Pb3Bi2Se6 (R-3m)

Pb3Bi2Se6 was built from Sr3Bi2Se6 (R-3m; itself a constructed crystal) by replacing Sr by Pb.

How was it computed?
We optimised the atoms and lattice with plane-wave r2SCAN+rVV10 in our DFT code, keeping the symmetry. We then ran the hybrid HSE06 (our DFT code) and mTASK (VASP) on the result. For comparison we relaxed it with rVV10 (our DFT code).

Computing times, on virtual CPUs of a shared AMD EPYC server
Method | k-points | One run
r2SCAN+rVV10 (our DFT code) | 6×6×6 | 48 s on 2 CPUs
r2SCAN+rVV10 (VASP) | 6×6×6 | not given
rVV10 (our DFT code) | 6×6×6 | 63 s on 1 CPU
mTASK (VASP) | 6×6×6 | not given
LAK (VASP) | 6×6×6 | not given
HSE06 (our DFT code) | 4×4×4 | 50 s on 4 CPUs
DD-r2SCANH (our DFT code) | 4×4×4 | 52 s on 6 CPUs
One run is the wall time to compute the 11-atom cell from scratch, at fixed geometry with those k-points, plus any analysis of its bands, orbitals and charges, which differs between methods. One run of DD-r2SCANH (our DFT code) leaves out the run for its permittivity.

Spin-orbit coupling is left out of the properties listed below, though the crystal holds Bi and Pb. mTASK is a more strongly nonlocal form of the meta-GGA TASK, made for the gaps of low-dimensional materials.

What does the calculation predict?
Property | r2SCAN+rVV10 | HSE06 | rVV10 | mTASK
Band gap (eV) | 0.72 | 0.88 | 0.35 | 1.36
Formation energy (eV/atom) | −0.565 | n/a | −0.488 | n/a
Volume per atom (Å³) | 28.95 | n/a | 30.16 | n/a
Bulk modulus (GPa) | n/a | n/a | 43 | n/a
Harmonic-mean electron mass (m_e) | 0.193 | n/a | 0.142 | 0.262
Harmonic-mean hole mass (m_e) | 0.33 | n/a | 0.17 | 0.34

In r2SCAN+rVV10 the gap is direct; the valence edge is mainly Se p; the conduction edge is mainly Bi p and Pb p.

What is known of its stability?
At 0 K, r2SCAN+rVV10 finds no imaginary vibration at the zone centre.

Where are the atoms?
The crystal is trigonal (R-3m). Its primitive cell in extended XYZ format, in Å:
11
Lattice="-3.6742 0 2.1213 3.6742 0 2.1213 1.2247 20.4284 -2.1213" pbc="T T T"
Se 0 5.453 0
Se 1.225 14.975 2.121
Se 0 11.586 0
Se 1.225 8.842 2.121
Se -1.225 1.816 2.121
Se 2.449 18.612 0
Pb 0 0 0
Pb 0 16.777 0
Pb 1.225 3.652 2.121
Bi -1.225 7.357 2.121
Bi 2.449 13.071 0

Bi has 6 Se at 2.86 to 3.10 Å; Pb has 6 Se at 3.04 to 3.06 Å.